Relaxed structures from a DFT study of B on Al's site next to interstitial N in AlN (P63mc)

They can include metastable forms and reference structures, such as a clean host or a free molecule. Learned potentials proposed many of the starting structures, and made any amorphous part.

A periodic cell (Al149BN151, charge +1, net moment 2 μB), relaxed in HSE06:
301
Lattice="15.5237 0 0 -7.7618 13.4439 0 0 0 14.9044" pbc="T T T"
Al -0.001 1.791 0.002
Al 3.104 1.797 -0.001
Al 6.209 1.797 -0.001
Al 9.313 1.791 0.002
Al 12.418 1.787 0.006
Al 1.553 4.484 0.004
Al 4.656 4.486 0.001
Al 7.76 4.484 0.004
Al -3.106 7.173 0
Al 3.104 7.174 0.003
Al 6.209 7.174 0.003
Al 1.548 9.86 -0.001
Al 4.656 9.859 0.001
Al 7.764 9.86 -0.001
Al 3.103 12.545 0
Al 6.209 12.545 0
N -0.002 1.793 1.9
N 3.103 1.8 1.896
N 6.21 1.8 1.896
N 9.315 1.793 1.9
N 12.418 1.791 1.903
N -1.553 4.484 1.898
N 1.55 4.488 1.902
N 4.656 4.487 1.899
N 7.763 4.488 1.902
N 10.866 4.484 1.898
N -3.106 7.18 1.916
N -0.003 7.181 1.897
N 3.102 7.175 1.903
N 6.21 7.175 1.903
N 9.316 7.181 1.897
N -4.672 9.88 1.866
N -1.539 9.88 1.866
N 1.545 9.858 1.903
N 4.656 9.858 1.901
N 7.768 9.858 1.903
N 3.103 12.545 1.898
N 6.21 12.545 1.898
N -6.209 12.553 1.894
N -3.106 12.553 1.89
N -0.002 12.553 1.894
Al -3.106 9.014 2.401
Al 1.553 0.9 2.48
Al 4.656 0.905 2.476
Al 7.759 0.9 2.48
Al 10.865 0.893 2.484
Al 13.971 0.893 2.484
Al 0.002 3.584 2.481
Al 3.104 3.591 2.483
Al 6.208 3.591 2.483
Al 9.311 3.584 2.481
Al 12.418 3.582 2.482
Al -1.54 6.269 2.466
Al 1.551 6.28 2.483
Al 4.656 6.279 2.483
Al 7.762 6.28 2.483
Al 10.853 6.269 2.466
Al -0.011 8.974 2.49
Al 3.101 8.967 2.486
Al 6.211 8.967 2.486
Al 9.324 8.974 2.49
Al -4.659 11.663 2.48
Al -1.553 11.663 2.48
Al 1.549 11.654 2.482
Al 4.656 11.651 2.484
Al 7.764 11.654 2.482
N -3.106 9.045 4.269
N 1.555 0.899 4.378
N 4.656 0.913 4.374
N 7.758 0.899 4.378
N 10.864 0.891 4.382
N 13.972 0.891 4.382
N -0.002 3.586 4.38
N 3.102 3.595 4.382
N 6.21 3.595 4.382
N 9.315 3.586 4.38
N 12.418 3.581 4.386
N -1.566 6.281 4.388
N 1.539 6.282 4.386
N 4.656 6.282 4.382
N 7.773 6.282 4.386
N 10.879 6.281 4.388
N -0.036 8.974 4.408
N 3.094 8.969 4.388
N 6.219 8.969 4.388
N 9.348 8.974 4.408
N 4.656 11.649 4.382
N -4.654 11.664 4.385
N -1.557 11.664 4.385
N 1.545 11.651 4.382
N 7.768 11.651 4.382
Al -3.106 7.262 4.711
Al 0.001 1.786 4.961
Al 3.103 1.802 4.963
Al 6.209 1.802 4.963
Al 9.312 1.786 4.961
Al 12.418 1.78 4.967
Al -1.556 4.469 4.966
Al 1.549 4.484 4.966
Al 4.656 4.488 4.966
Al 7.764 4.484 4.966
Al 10.868 4.469 4.966
Al -0.01 7.175 4.972
Al 3.102 7.175 4.963
Al 6.211 7.175 4.963
Al 9.322 7.175 4.972
Al -4.62 9.885 4.981
Al -1.592 9.885 4.981
Al 1.536 9.862 4.971
Al 4.656 9.859 4.968
Al 7.776 9.862 4.971
Al 3.102 12.541 4.966
Al 6.211 12.541 4.966
Al -6.208 12.553 4.964
Al -3.106 12.573 4.963
Al -0.003 12.553 4.964
N -3.106 7.866 6.634
N 0.011 1.754 6.86
N 3.101 1.803 6.863
N 6.212 1.803 6.863
N 9.302 1.754 6.86
N 12.418 1.759 6.866
N -1.525 4.391 6.867
N 10.837 4.391 6.867
N 1.547 4.482 6.869
N 4.656 4.49 6.865
N 7.765 4.482 6.869
N -0.02 7.154 6.875
N 3.102 7.175 6.861
N 6.21 7.175 6.861
N 9.333 7.154 6.875
N 1.496 9.844 6.87
N 7.816 9.844 6.87
N -4.484 9.869 6.93
N -1.727 9.869 6.93
N 4.656 9.85 6.866
N -6.194 12.532 6.863
N -0.017 12.532 6.863
N 3.096 12.525 6.865
N 6.216 12.525 6.865
N -3.106 12.591 6.86
N -3.106 6.722 7.168
Al 3.086 8.966 7.449
Al 6.226 8.966 7.449
Al 1.565 0.881 7.451
Al 4.656 0.926 7.453
Al 7.747 0.881 7.451
Al 10.86 0.871 7.452
Al 13.976 0.871 7.452
Al 0.032 3.522 7.457
Al 9.28 3.522 7.457
Al 12.418 3.535 7.463
Al 3.107 3.591 7.453
Al 6.205 3.591 7.453
Al 1.572 6.276 7.454
Al 4.656 6.281 7.451
Al 7.74 6.276 7.454
Al -0.077 8.957 7.46
Al 9.389 8.957 7.46
B -3.106 9.256 7.472
Al 1.537 11.642 7.452
Al 4.656 11.641 7.452
Al 7.776 11.642 7.452
Al -4.628 11.688 7.463
Al -1.583 11.688 7.463
Al -1.364 6.086 7.558
Al 10.677 6.086 7.559
N -3.106 8.984 9.079
N 1.557 0.894 9.349
N 4.656 0.911 9.349
N 7.756 0.894 9.349
N 3.104 3.59 9.35
N 6.208 3.59 9.35
N 1.554 6.274 9.349
N 4.656 6.278 9.348
N 7.759 6.274 9.349
N -0.015 8.955 9.346
N 3.098 8.963 9.345
N 6.215 8.963 9.345
N 9.327 8.955 9.346
N 1.545 11.649 9.347
N 4.656 11.647 9.349
N 7.767 11.649 9.347
N 10.863 0.887 9.35
N 13.974 0.887 9.35
N 0.004 3.572 9.355
N 9.308 3.572 9.355
N 12.418 3.573 9.359
N -1.519 6.24 9.398
N 10.832 6.24 9.398
N -4.651 11.667 9.35
N -1.56 11.667 9.35
Al -3.106 7.18 9.849
Al 0.003 1.778 9.944
Al 3.103 1.799 9.939
Al 6.209 1.799 9.939
Al 9.309 1.778 9.944
Al 12.418 1.773 9.942
Al 1.554 4.479 9.942
Al 4.656 4.486 9.938
Al 7.759 4.479 9.942
Al 3.107 7.173 9.939
Al 6.205 7.173 9.939
Al -4.64 9.863 9.875
Al -1.571 9.863 9.875
Al 1.545 9.859 9.93
Al 4.656 9.856 9.933
Al 7.767 9.859 9.93
Al -6.21 12.549 9.938
Al -0.001 12.549 9.938
Al 3.102 12.538 9.937
Al 6.21 12.538 9.937
Al -3.106 12.568 9.94
Al -1.55 4.442 9.976
Al 10.862 4.442 9.976
Al 0.019 7.174 9.962
Al 9.293 7.174 9.962
N -0.001 1.79 11.839
N 3.103 1.797 11.835
N 6.21 1.797 11.835
N 9.313 1.79 11.839
N 12.418 1.786 11.838
N 1.549 4.484 11.838
N 4.656 4.485 11.835
N 7.763 4.484 11.838
N -3.106 7.192 11.768
N 0.003 7.172 11.844
N 3.103 7.171 11.835
N 6.21 7.171 11.835
N 9.309 7.172 11.844
N -4.639 9.852 11.785
N -1.572 9.852 11.785
N 1.547 9.859 11.826
N 4.656 9.856 11.832
N 7.765 9.859 11.826
N -6.21 12.547 11.831
N -0.001 12.547 11.831
N 3.103 12.543 11.834
N 6.209 12.543 11.834
N -3.106 12.558 11.829
N -1.556 4.473 11.857
N 10.868 4.473 11.857
Al 1.554 0.895 12.423
Al 4.656 0.904 12.422
Al 7.758 0.895 12.423
Al 10.865 0.89 12.425
Al 13.972 0.89 12.425
Al 0.005 3.58 12.432
Al 3.105 3.588 12.423
Al 6.208 3.588 12.423
Al 9.308 3.58 12.432
Al 12.418 3.571 12.439
Al -1.56 6.28 12.403
Al 1.555 6.274 12.429
Al 4.656 6.277 12.424
Al 7.757 6.274 12.429
Al 10.872 6.28 12.403
Al -3.106 8.963 12.412
Al -0.008 8.969 12.403
Al 3.101 8.964 12.42
Al 6.211 8.964 12.42
Al 9.32 8.969 12.403
Al 1.55 11.65 12.419
Al 4.656 11.648 12.42
Al 7.762 11.65 12.419
Al -4.654 11.651 12.398
Al -1.558 11.651 12.398
N 1.552 0.898 14.319
N 4.656 0.902 14.318
N 7.76 0.898 14.319
N 10.865 0.895 14.321
N 13.971 0.895 14.321
N 0.001 3.586 14.326
N 3.104 3.59 14.32
N 6.209 3.59 14.32
N 9.311 3.586 14.326
N 12.418 3.581 14.33
N -1.56 6.28 14.31
N 1.55 6.277 14.324
N 4.656 6.279 14.321
N 7.762 6.277 14.324
N 10.873 6.28 14.31
N -3.106 8.964 14.312
N -0.003 8.968 14.3
N 3.101 8.965 14.319
N 6.211 8.965 14.319
N 9.316 8.968 14.3
N -4.657 11.655 14.296
N -1.554 11.655 14.296
N 1.55 11.651 14.317
N 4.656 11.651 14.318
N 7.763 11.651 14.317
Al -1.553 4.482 14.9
Al 10.865 4.482 14.9
Al -0.003 7.179 14.895
Al 9.315 7.179 14.894
Al -4.666 9.871 14.882
Al -1.545 9.871 14.882
Al -6.208 12.549 14.898
Al -0.003 12.549 14.898
Al -3.106 12.551 14.892

A periodic cell (Al149BN151, net moment 1 μB), relaxed in HSE06:
301
Lattice="15.5237 0 0 -7.7618 13.4439 0 0 0 14.9044" pbc="T T T"
Al -0.001 1.792 -0.001
Al 6.21 1.79 0.001
Al 9.312 1.794 0.006
Al 12.416 1.795 0.004
Al -1.551 4.482 0.01
Al 1.556 4.479 0.005
Al 4.66 4.479 0
Al 7.764 4.482 0.001
Al 10.867 4.486 0.007
Al 0.004 7.168 0.013
Al 3.109 7.168 0.005
Al 1.553 9.857 0.01
Al 4.657 9.86 -0.001
Al -0.004 12.545 0.007
Al 3.101 12.549 0.004
N -0.008 1.8 1.896
N 3.104 1.793 1.894
N 6.208 1.792 1.9
N 9.308 1.796 1.906
N 12.411 1.8 1.902
N -1.557 4.49 1.91
N 1.552 4.482 1.902
N 4.657 4.481 1.899
N 7.761 4.483 1.9
N 10.864 4.493 1.91
N -3.105 7.173 1.89
N -0.004 7.172 1.914
N 3.104 7.17 1.902
N 6.208 7.171 1.894
N 9.316 7.168 1.885
N -4.665 9.864 1.891
N -1.555 9.858 1.89
N 1.543 9.858 1.91
N 4.647 9.862 1.896
N 7.748 9.865 1.871
N -3.102 12.547 1.885
N -0.011 12.544 1.91
N -6.222 12.557 1.871
N 3.095 12.551 1.902
N 6.198 12.554 1.893
Al 9.29 8.962 2.444
Al -4.668 11.673 2.444
Al 1.545 0.904 2.471
Al 4.655 0.895 2.478
Al 7.757 0.893 2.491
Al 10.861 0.9 2.488
Al 13.964 0.903 2.482
Al -0.004 3.592 2.487
Al 3.104 3.585 2.484
Al 6.209 3.585 2.484
Al 9.314 3.59 2.491
Al 12.415 3.592 2.492
Al -1.561 6.283 2.501
Al 1.551 6.275 2.49
Al 4.657 6.274 2.484
Al 7.762 6.276 2.478
Al 10.873 6.288 2.496
Al -3.103 8.962 2.463
Al -0.012 8.965 2.501
Al 3.097 8.963 2.487
Al 6.199 8.965 2.471
Al -1.561 11.639 2.496
Al 1.544 11.651 2.492
Al 4.648 11.655 2.482
Al 7.752 11.657 2.463
N 9.271 8.967 4.333
N -4.682 11.687 4.333
N 1.539 0.915 4.368
N 4.652 0.894 4.379
N 7.755 0.887 4.392
N 10.858 0.901 4.386
N 13.959 0.908 4.38
N -0.009 3.6 4.384
N 3.104 3.587 4.382
N 6.21 3.585 4.383
N 9.319 3.595 4.392
N 12.412 3.598 4.39
N -1.57 6.297 4.409
N 1.55 6.275 4.387
N 4.655 6.274 4.382
N 7.762 6.279 4.379
N 10.883 6.307 4.412
N -3.127 8.976 4.359
N -0.029 8.966 4.409
N 3.087 8.963 4.384
N 6.186 8.965 4.368
N -1.573 11.621 4.412
N 1.538 11.651 4.39
N 4.641 11.656 4.38
N 7.743 11.662 4.364
Al -4.691 9.879 4.802
Al 7.729 9.871 4.945
Al -6.236 12.57 4.945
Al -0.014 1.807 4.963
Al 3.098 1.794 4.963
Al 6.204 1.791 4.968
Al 9.307 1.797 4.973
Al 12.407 1.804 4.971
Al -1.561 4.498 4.975
Al 1.551 4.483 4.971
Al 4.657 4.481 4.968
Al 7.761 4.487 4.968
Al 10.869 4.506 4.981
Al -3.098 7.228 5.031
Al 0.001 7.169 4.985
Al 3.103 7.17 4.971
Al 6.205 7.175 4.963
Al 9.309 7.188 4.959
Al -1.6 9.824 5.031
Al 1.534 9.858 4.975
Al 4.637 9.863 4.963
Al -3.123 12.544 4.959
Al -0.021 12.533 4.981
Al 3.089 12.552 4.971
Al 6.19 12.559 4.961
N -4.929 10.017 6.658
N 7.681 9.881 6.843
N -6.27 12.607 6.842
N -0.023 1.817 6.861
N 3.101 1.79 6.863
N 6.205 1.787 6.864
N 9.303 1.799 6.871
N 12.402 1.812 6.869
N -1.561 4.506 6.871
N 1.557 4.476 6.869
N 4.662 4.479 6.866
N 7.765 4.488 6.864
N 10.879 4.542 6.88
N 0.027 7.155 6.88
N 3.112 7.168 6.869
N 6.21 7.175 6.863
N 9.317 7.203 6.858
N 1.527 9.854 6.871
N 4.624 9.867 6.861
N -3.132 12.529 6.858
N -0.046 12.506 6.88
N 3.079 12.553 6.869
N 6.178 12.566 6.859
N -3.032 7.336 6.971
N -1.661 9.712 6.971
Al 4.655 0.891 7.449
Al 7.765 6.278 7.449
Al 7.726 11.672 7.442
Al 1.525 0.933 7.452
Al 7.75 0.878 7.452
Al 10.856 0.902 7.455
Al 13.954 0.912 7.451
Al -0.007 3.601 7.456
Al 3.11 3.582 7.453
Al 6.215 3.582 7.452
Al 9.324 3.605 7.452
Al 12.416 3.606 7.46
Al -1.524 6.289 7.484
Al 1.571 6.263 7.463
Al 4.663 6.271 7.453
Al 10.899 6.358 7.478
Al 0.001 8.93 7.484
Al 3.088 8.961 7.456
Al 6.164 8.968 7.452
Al 9.179 8.967 7.459
Al -1.609 11.581 7.478
Al 1.532 11.643 7.46
Al 4.635 11.658 7.451
Al -4.729 11.768 7.457
B -2.845 8.812 7.659
N -4.149 9.561 7.665
N 1.55 0.897 9.348
N 4.663 0.889 9.345
N 7.763 0.889 9.349
N 13.967 0.9 9.349
N 6.217 3.58 9.349
N 9.321 3.588 9.349
N 7.771 6.272 9.345
N -2.856 8.819 9.298
N 6.207 8.964 9.349
N 9.279 8.956 9.333
N -4.669 11.684 9.331
N 4.652 11.653 9.349
N 7.753 11.656 9.34
N 10.864 0.898 9.352
N 0.014 3.571 9.353
N 3.116 3.576 9.35
N 12.423 3.585 9.357
N -1.499 6.221 9.37
N 1.578 6.259 9.359
N 4.67 6.269 9.35
N 10.887 6.286 9.365
N 0.073 8.942 9.37
N 3.124 8.957 9.353
N -1.553 11.627 9.365
N 1.555 11.647 9.357
Al -4.552 9.797 9.681
Al 0.001 1.786 9.94
Al 3.109 1.784 9.933
Al 6.212 1.788 9.935
Al 9.312 1.794 9.935
Al 12.415 1.793 9.94
Al 1.564 4.47 9.942
Al 4.665 4.476 9.936
Al 7.767 4.481 9.936
Al 10.871 4.485 9.937
Al 3.121 7.166 9.942
Al 6.219 7.171 9.934
Al 9.321 7.174 9.936
Al 4.663 9.861 9.94
Al 7.759 9.867 9.94
Al -6.217 12.545 9.939
Al -3.105 12.539 9.936
Al -0.001 12.541 9.937
Al 3.102 12.551 9.94
Al 6.203 12.551 9.933
Al -1.533 4.452 9.952
Al -3.039 7.112 9.956
Al 0.03 7.153 9.954
Al -1.469 9.831 9.956
Al 1.588 9.857 9.952
N -4.616 9.835 11.717
N 0.003 1.786 11.837
N 3.109 1.787 11.831
N 6.212 1.789 11.834
N 9.314 1.793 11.835
N 12.418 1.792 11.838
N -1.544 4.467 11.848
N 1.559 4.474 11.841
N 4.663 4.478 11.835
N 7.766 4.48 11.834
N 10.871 4.477 11.835
N -3.084 7.15 11.845
N 0.016 7.161 11.849
N 3.115 7.168 11.841
N 6.217 7.169 11.831
N 9.322 7.166 11.828
N -1.525 9.851 11.845
N 1.569 9.858 11.848
N 4.664 9.86 11.837
N 7.769 9.861 11.831
N -6.207 12.541 11.831
N -3.097 12.543 11.828
N 0.005 12.546 11.835
N 3.105 12.549 11.838
N 6.208 12.549 11.831
Al 1.558 0.889 12.416
Al 4.66 0.889 12.417
Al 7.764 0.893 12.423
Al 10.865 0.897 12.424
Al 13.971 0.896 12.421
Al 0.008 3.577 12.43
Al 3.112 3.579 12.421
Al 6.215 3.582 12.421
Al 9.318 3.585 12.423
Al 12.421 3.583 12.428
Al -1.535 6.262 12.433
Al 1.565 6.266 12.43
Al 4.666 6.27 12.421
Al 7.769 6.275 12.417
Al 10.875 6.271 12.416
Al -3.095 8.957 12.391
Al 0.019 8.953 12.433
Al 3.116 8.96 12.43
Al 6.218 8.961 12.416
Al 9.351 8.972 12.367
Al -4.647 11.614 12.367
Al -1.545 11.645 12.416
Al 1.555 11.651 12.428
Al 4.657 11.652 12.421
Al 7.761 11.652 12.413
N 1.553 0.898 14.313
N 4.659 0.894 14.315
N 7.763 0.894 14.323
N 10.864 0.898 14.323
N 13.968 0.899 14.319
N 0.002 3.585 14.326
N 3.108 3.583 14.319
N 6.213 3.583 14.32
N 9.317 3.586 14.323
N 12.419 3.587 14.327
N -1.544 6.271 14.328
N 1.557 6.271 14.328
N 4.661 6.272 14.319
N 7.765 6.274 14.315
N 10.871 6.272 14.313
N -3.103 8.962 14.302
N 0.007 8.957 14.328
N 3.106 8.961 14.326
N 6.208 8.961 14.313
N 9.324 8.966 14.287
N -4.656 11.641 14.287
N -1.549 11.649 14.313
N 1.55 11.65 14.327
N 4.653 11.653 14.319
N 7.756 11.655 14.307
Al 3.107 1.79 14.9
Al -3.101 7.169 14.894
Al 6.212 7.17 14.9
Al 9.32 7.173 14.886
Al -4.653 9.857 14.888
Al -1.55 9.856 14.894
Al 7.764 9.859 14.877
Al -6.209 12.545 14.877
Al -3.104 12.541 14.886
Al 6.205 12.55 14.9

A periodic cell (Al149BN151, charge -1), relaxed in HSE06:
301
Lattice="15.5237 0 0 -7.7618 13.4439 0 0 0 14.9044" pbc="T T T"
Al 0 1.791 0
Al 6.209 1.79 0.001
Al 9.312 1.794 0.006
Al 12.417 1.795 0.005
Al -1.551 4.483 0.01
Al 1.556 4.479 0.006
Al 4.66 4.479 0.001
Al 7.764 4.482 0.001
Al 10.867 4.487 0.006
Al 0.003 7.168 0.012
Al 3.108 7.168 0.005
Al 1.551 9.857 0.01
Al 4.658 9.859 0
Al -0.005 12.544 0.006
Al 3.101 12.548 0.005
N -0.007 1.799 1.897
N 3.104 1.792 1.893
N 6.209 1.792 1.9
N 9.309 1.795 1.906
N 12.413 1.798 1.903
N -1.556 4.489 1.909
N 1.553 4.482 1.903
N 4.658 4.48 1.9
N 7.762 4.481 1.9
N 10.865 4.491 1.907
N -3.105 7.173 1.883
N -0.003 7.171 1.912
N 3.104 7.169 1.903
N 6.209 7.171 1.893
N 9.316 7.163 1.871
N -4.665 9.863 1.87
N -1.555 9.857 1.883
N 1.544 9.857 1.909
N 4.648 9.861 1.897
N 7.745 9.867 1.859
N -3.098 12.549 1.871
N -0.009 12.543 1.907
N 3.097 12.55 1.903
N -6.225 12.558 1.859
N 6.2 12.553 1.896
Al 9.29 8.961 2.429
Al -4.668 11.672 2.429
Al 1.546 0.897 2.475
Al 4.655 0.891 2.479
Al 7.758 0.892 2.492
Al 10.862 0.898 2.491
Al 13.966 0.9 2.486
Al -0.004 3.59 2.489
Al 3.105 3.583 2.486
Al 6.211 3.584 2.486
Al 9.316 3.591 2.492
Al 12.415 3.592 2.493
Al -1.563 6.285 2.502
Al 1.55 6.275 2.491
Al 4.659 6.274 2.486
Al 7.765 6.278 2.478
Al 10.873 6.29 2.494
Al -3.109 8.965 2.461
Al -0.015 8.966 2.501
Al 3.098 8.963 2.489
Al 6.206 8.967 2.475
Al -1.563 11.638 2.494
Al 1.544 11.651 2.493
Al 4.651 11.653 2.486
Al 7.759 11.653 2.468
N 9.264 8.957 4.298
N -4.678 11.696 4.298
N 1.541 0.91 4.371
N 4.655 0.892 4.377
N 7.757 0.886 4.392
N 10.861 0.899 4.388
N 13.962 0.904 4.383
N -0.007 3.598 4.386
N 3.105 3.585 4.383
N 6.212 3.583 4.384
N 9.32 3.594 4.392
N 12.414 3.596 4.39
N -1.57 6.297 4.405
N 1.551 6.274 4.387
N 4.657 6.273 4.383
N 7.764 6.277 4.377
N 10.883 6.304 4.404
N -3.131 8.978 4.35
N -0.028 8.966 4.405
N 3.09 8.962 4.386
N 6.192 8.965 4.37
N -1.57 11.621 4.404
N 1.54 11.65 4.39
N 4.646 11.655 4.383
N 7.753 11.656 4.369
Al -4.704 9.886 4.811
Al -0.008 1.802 4.969
Al 3.1 1.789 4.966
Al 6.204 1.787 4.97
Al 9.308 1.796 4.975
Al 12.412 1.802 4.973
Al -1.56 4.499 4.977
Al 1.552 4.482 4.973
Al 4.658 4.48 4.97
Al 7.763 4.488 4.97
Al 10.87 4.51 4.984
Al -3.102 7.235 5.038
Al -0.001 7.17 4.986
Al 3.104 7.17 4.972
Al 6.21 7.176 4.966
Al 9.313 7.196 4.96
Al -1.607 9.824 5.037
Al 1.533 9.856 4.977
Al 4.645 9.86 4.969
Al 7.748 9.861 4.967
Al -3.128 12.535 4.96
Al -0.023 12.53 4.984
Al 3.092 12.549 4.973
Al -6.218 12.558 4.968
Al 6.203 12.551 4.967
N -5.002 10.054 6.593
N -0.017 1.814 6.864
N 3.104 1.791 6.864
N 6.205 1.785 6.866
N 9.305 1.798 6.872
N 12.406 1.809 6.871
N -1.557 4.504 6.872
N 1.559 4.475 6.87
N 4.662 4.478 6.867
N 7.765 4.488 6.866
N 10.882 4.539 6.882
N 0.03 7.153 6.879
N 3.113 7.166 6.87
N 6.21 7.17 6.864
N 9.322 7.193 6.855
N 1.531 9.851 6.872
N 4.629 9.862 6.864
N 7.695 9.862 6.86
N -3.121 12.528 6.854
N -0.042 12.505 6.882
N -6.245 12.602 6.861
N 3.084 12.55 6.871
N 6.188 12.56 6.863
N -3.03 7.328 6.962
N -1.65 9.715 6.961
Al 4.652 0.877 7.448
Al 7.775 6.287 7.448
Al 7.753 11.656 7.44
Al 1.536 0.916 7.456
Al 7.749 0.875 7.451
Al 10.859 0.901 7.455
Al 13.962 0.906 7.451
Al -0.005 3.598 7.456
Al 3.112 3.578 7.454
Al 6.216 3.58 7.451
Al 9.326 3.607 7.451
Al 12.418 3.607 7.459
Al -1.532 6.297 7.479
Al 1.57 6.263 7.463
Al 4.666 6.27 7.454
Al 10.906 6.372 7.475
Al -0.009 8.933 7.479
Al 3.091 8.96 7.456
Al 6.183 8.966 7.456
Al 9.292 8.98 7.458
Al -1.618 11.567 7.475
Al 1.533 11.641 7.459
Al -4.682 11.658 7.46
Al 4.644 11.654 7.451
B -2.91 8.851 7.675
N -4.178 9.588 7.712
N 4.664 0.894 9.347
N 7.763 0.89 9.349
N 6.217 3.58 9.35
N 9.32 3.587 9.349
N 7.767 6.268 9.347
N -2.859 8.821 9.31
N 7.748 11.659 9.345
N 1.545 0.909 9.355
N 10.864 0.897 9.353
N 13.965 0.902 9.351
N 0.012 3.574 9.354
N 3.115 3.579 9.352
N 12.423 3.585 9.357
N -1.5 6.221 9.368
N 1.577 6.259 9.36
N 4.667 6.267 9.352
N 10.883 6.285 9.366
N 0.072 8.943 9.368
N 3.12 8.957 9.354
N 6.195 8.962 9.354
N 9.254 8.952 9.359
N -1.554 11.631 9.366
N 1.555 11.648 9.357
N -4.679 11.709 9.361
N 4.649 11.653 9.351
Al -4.559 9.803 9.628
Al -0.001 1.789 9.939
Al 3.108 1.783 9.932
Al 6.211 1.787 9.933
Al 9.312 1.794 9.934
Al 12.415 1.794 9.939
Al -1.535 4.456 9.949
Al 1.563 4.47 9.941
Al 4.665 4.476 9.936
Al 7.767 4.482 9.933
Al 10.87 4.489 9.933
Al -3.045 7.117 9.949
Al 0.025 7.155 9.949
Al 3.119 7.166 9.941
Al 6.219 7.171 9.932
Al 9.317 7.182 9.934
Al -1.477 9.833 9.95
Al 1.584 9.856 9.949
Al 4.659 9.861 9.939
Al 7.753 9.866 9.936
Al -3.114 12.539 9.935
Al -0.005 12.54 9.933
Al 3.101 12.55 9.939
Al -6.22 12.552 9.936
Al 6.203 12.551 9.93
N -4.619 9.837 11.721
N -0.001 1.79 11.839
N 3.109 1.789 11.832
N 6.213 1.791 11.833
N 9.314 1.793 11.835
N 12.416 1.792 11.839
N -1.545 4.468 11.847
N 1.559 4.474 11.841
N 4.662 4.478 11.836
N 7.765 4.479 11.833
N 10.87 4.476 11.834
N -3.085 7.148 11.843
N 0.015 7.161 11.847
N 3.114 7.168 11.841
N 6.214 7.168 11.832
N 9.319 7.161 11.831
N -1.524 9.853 11.843
N 1.567 9.859 11.847
N 4.659 9.861 11.839
N 7.759 9.864 11.834
N -6.216 12.548 11.834
N -3.094 12.547 11.831
N 0.006 12.547 11.834
N 3.104 12.55 11.839
N 6.202 12.552 11.83
Al 1.555 0.891 12.414
Al 4.659 0.89 12.414
Al 7.763 0.893 12.421
Al 10.865 0.897 12.423
Al 13.969 0.896 12.421
Al 0.006 3.578 12.43
Al 3.111 3.579 12.421
Al 6.215 3.582 12.42
Al 9.318 3.585 12.421
Al 12.42 3.584 12.426
Al -1.538 6.264 12.429
Al 1.563 6.267 12.429
Al 4.666 6.271 12.421
Al 7.769 6.275 12.414
Al 10.874 6.272 12.411
Al -3.101 8.96 12.378
Al 0.016 8.954 12.429
Al 3.113 8.96 12.429
Al 6.215 8.962 12.414
Al 9.349 8.976 12.351
Al -4.651 11.614 12.351
Al -1.547 11.645 12.411
Al 1.554 11.651 12.426
Al 4.656 11.653 12.421
Al 7.757 11.654 12.408
N 1.552 0.902 14.31
N 4.659 0.897 14.312
N 7.763 0.894 14.322
N 10.864 0.897 14.323
N 13.968 0.899 14.32
N 0.002 3.585 14.327
N 3.108 3.584 14.32
N 6.213 3.583 14.319
N 9.317 3.585 14.322
N 12.419 3.587 14.326
N -1.544 6.27 14.325
N 1.557 6.271 14.328
N 4.659 6.271 14.32
N 7.762 6.271 14.312
N 10.871 6.27 14.309
N -3.101 8.96 14.293
N 0.008 8.956 14.325
N 3.105 8.961 14.327
N 6.204 8.959 14.31
N 9.32 8.965 14.278
N -4.657 11.645 14.278
N -1.547 11.649 14.309
N 1.551 11.65 14.326
N 4.653 11.653 14.32
N 7.752 11.657 14.302
Al 3.106 1.789 14.9
Al -3.102 7.171 14.889
Al 6.212 7.17 14.9
Al 9.32 7.173 14.876
Al -4.655 9.857 14.871
Al -1.552 9.855 14.889
Al 7.763 9.86 14.868
Al -6.21 12.545 14.868
Al -3.105 12.541 14.876
Al 6.207 12.549 14.903
